Relaxed point defects in AgPS (Pnma)

Each is one defect in a periodic cell, named by the atoms that it adds and removes. Nearby atoms may have rearranged, and its site needn't be the most stable one. Unless it was free, the lattice is the bulk crystal's, which may come from another functional.

One interstitial Mg atom (Ag24MgP24S24, charge +2), relaxed in HSE06:
73
Lattice="0 0 -11.7556 -11.9916 0 0 0 10.6242 -5.8778" pbc="T T T"
S -7.889 7.98 -16.079
P -11.969 7.973 -15.452
Ag -4.238 7.943 -15.212
Ag -7.833 6.184 -14.2
Ag -7.714 9.669 -14.152
P -0.026 6.211 -13.995
P -0.002 9.738 -13.982
S -4.197 6.116 -13.348
S -9.993 2.675 -13.232
S -4.077 9.601 -13.193
S -10.102 9.752 -13.194
S -10.159 6.198 -13.124
S -4.044 2.652 -12.926
P -6.073 6.203 -12.508
P -6.049 2.641 -12.438
Ag -1.837 6.354 -12.379
P -5.998 9.716 -12.439
Ag -1.281 2.709 -12.18
Ag -1.671 9.764 -12.239
Ag -10.276 0.96 -11.285
Ag -10.284 4.365 -11.289
Ag -10.221 7.997 -11.27
P -6.108 0.846 -11.023
P -6.113 4.446 -11.03
P -6.002 7.951 -10.997
S -1.878 0.81 -10.41
Mg -3.537 2.653 -10.418
S -1.891 4.508 -10.384
S -1.869 7.956 -10.383
S -7.954 0.866 -10.16
S -7.959 4.426 -10.168
S -7.886 7.942 -10.187
P -11.966 7.965 -9.577
P -11.965 0.904 -9.536
P -11.967 4.407 -9.529
Ag -4.474 0.417 -9.268
Ag -4.486 4.909 -9.286
Ag -4.225 8 -9.333
Ag -7.854 2.627 -8.272
Ag -7.711 6.183 -8.28
Ag -7.839 9.715 -8.318
P -0.066 2.663 -8.07
P -11.988 6.218 -8.101
P -0.033 9.742 -8.115
S -4.155 2.653 -7.648
S -4.202 9.808 -7.481
S -10.097 6.238 -7.312
S -4.073 6.318 -7.317
S -10.189 2.68 -7.236
S -10.165 9.78 -7.249
P -6.014 2.641 -6.689
P -5.995 6.188 -6.569
P -6.072 9.705 -6.633
Ag -1.849 9.583 -6.498
Ag -1.878 2.649 -6.443
Ag -1.664 6.191 -6.358
Ag -10.19 0.822 -5.387
Ag -10.166 4.516 -5.389
Ag -10.231 7.97 -5.389
P -5.93 0.912 -5.172
P -5.928 4.387 -5.174
P -6.003 7.965 -5.132
S -1.862 0.903 -4.503
S -1.841 4.392 -4.519
S -1.876 7.969 -4.497
S -7.822 0.885 -4.37
S -7.81 4.413 -4.355
P -11.951 0.859 -3.721
P -11.936 4.455 -3.727
Ag -4.187 1.016 -3.413
Ag -4.167 4.37 -3.448
Ag -7.649 2.618 -2.492
P -11.866 2.668 -2.315

One interstitial Mg atom (Ag24MgP24S24, charge +1, atomic moments summing to 0.4 μB), loosely relaxed in HSE06:
73
Lattice="0 0 -11.7556 -11.9916 0 0 0 10.6242 -5.8778" pbc="T T T"
S -1.918 8.009 -16.155
P -11.987 8.058 -15.406
Ag -4.342 8.016 -15.175
Ag -7.775 6.236 -14.211
Ag -7.759 9.403 -14.098
P -0.063 6.319 -13.969
P -11.945 9.786 -13.927
S -4.178 6.182 -13.307
S -4.102 9.721 -13.267
S -10.225 2.602 -13.159
S -10.155 6.167 -13.182
S -10.086 9.72 -13.07
P -6.019 2.628 -12.47
P -6.06 6.193 -12.484
P -5.998 9.69 -12.456
Ag -1.832 3.023 -12.407
Ag -1.821 6.143 -12.288
Ag -1.718 9.819 -12.258
Ag -10.4 4.442 -11.314
Ag -10.122 7.853 -11.223
P -5.791 0.869 -11.031
P -6.038 4.417 -11.04
P -5.953 7.932 -10.988
S -1.532 0.866 -10.565
Ag -9.685 1.633 -10.55
S -1.864 7.923 -10.469
S -7.971 4.361 -10.298
S -1.955 4.387 -10.286
S -7.823 7.942 -10.125
S -7.502 0.804 -9.906
P -11.978 7.747 -9.65
P -0.041 4.343 -9.518
Ag -4 0.817 -9.361
P -11.803 0.965 -9.413
Ag -4.366 4.497 -9.294
Ag -4.165 7.851 -9.348
Ag -7.706 6.05 -8.336
P -0.139 9.509 -8.278
Ag -7.869 2.84 -8.202
Ag -7.865 9.784 -8.249
P -0.048 6.11 -8.12
P -0.059 2.682 -7.984
S -4.168 2.637 -7.469
S -4.206 9.716 -7.527
S -10.123 6.221 -7.377
S -4.112 6.176 -7.367
S -10.301 9.696 -7.27
S -10.189 2.695 -7.123
P -6.037 2.655 -6.604
P -6.016 6.164 -6.591
Ag -1.919 9.257 -6.597
P -6.047 9.734 -6.615
Ag -1.724 6.23 -6.356
Ag -1.862 2.641 -6.35
Ag -10.335 7.878 -5.413
Ag -10.309 0.836 -5.291
Ag -10.143 4.627 -5.338
P -6.018 0.873 -5.154
P -6.023 7.958 -5.164
P -5.958 4.412 -5.118
S -1.921 0.882 -4.469
S -1.844 4.469 -4.517
S -7.915 0.85 -4.355
S -7.942 7.94 -4.42
S -7.833 4.381 -4.266
P -11.951 4.648 -3.707
P -0.055 0.842 -3.596
Ag -4.269 0.926 -3.494
Ag -4.182 4.455 -3.466
Ag -7.774 2.52 -2.402
P -0.104 2.813 -2.379
S -4.157 2.638 -1.582
Mg -11.723 0.823 -0.497

One interstitial Mg atom (Ag24MgP24S24), loosely relaxed in HSE06:
73
Lattice="0 0 -11.7556 -11.9916 0 0 0 10.6242 -5.8778" pbc="T T T"
S -7.932 7.956 -16.145
S -1.905 7.997 -16.142
P -11.971 8.121 -15.405
Ag -4.321 8.081 -15.171
Ag -7.789 6.259 -14.183
Ag -7.786 9.478 -14.083
P -0.068 6.421 -13.972
P -11.95 9.82 -13.941
S -4.201 6.183 -13.343
S -10.234 2.641 -13.204
S -10.167 6.181 -13.18
S -4.09 9.743 -13.24
S -10.104 9.744 -13.041
P -6.011 2.636 -12.461
Ag -1.754 3.234 -12.463
P -6.059 6.202 -12.468
P -5.995 9.715 -12.452
Ag -1.865 6.232 -12.331
Ag -1.667 9.9 -12.213
Ag -10.414 4.396 -11.334
Ag -10.064 7.834 -11.21
P -5.817 0.881 -11.011
P -6.033 4.422 -11.022
P -5.934 7.959 -10.982
Ag -9.74 1.515 -10.796
S -1.492 0.884 -10.616
S -1.818 7.915 -10.472
S -7.964 4.383 -10.288
S -1.943 4.411 -10.252
S -7.788 7.969 -10.092
S -7.564 0.845 -9.936
P -11.936 7.58 -9.662
P -11.763 0.935 -9.467
P -0.021 4.248 -9.515
Ag -3.968 0.831 -9.38
Ag -4.114 7.9 -9.358
Ag -4.354 4.436 -9.275
Ag -7.693 6.04 -8.326
P -0.15 9.291 -8.326
Ag -7.909 2.829 -8.183
Ag -7.929 9.851 -8.212
P -0.033 5.982 -8.13
P -0.055 2.596 -7.998
S -4.217 9.738 -7.503
S -4.153 2.627 -7.428
S -10.113 6.202 -7.395
S -4.122 6.193 -7.387
S -10.346 9.646 -7.262
S -10.212 2.655 -7.073
Ag -1.919 9.081 -6.657
P -6.039 2.658 -6.6
P -6.011 6.174 -6.575
P -6.063 9.75 -6.606
Ag -1.74 6.129 -6.395
Ag -1.8 2.533 -6.289
Ag -10.317 7.885 -5.41
Ag -10.109 4.659 -5.336
Ag -10.444 0.795 -5.174
P -6.038 0.888 -5.134
P -5.942 4.411 -5.111
P -6.019 7.979 -5.15
S -1.808 4.465 -4.511
S -7.948 0.868 -4.371
S -1.94 0.851 -4.376
S -7.809 4.394 -4.248
P -11.918 4.796 -3.704
Ag -4.283 0.954 -3.483
Ag -4.146 4.393 -3.464
P -0.103 0.745 -3.382
P -0.101 2.999 -2.483
Ag -7.786 2.513 -2.384
S -4.13 2.632 -1.528
Mg -11.878 0.843 -0.764
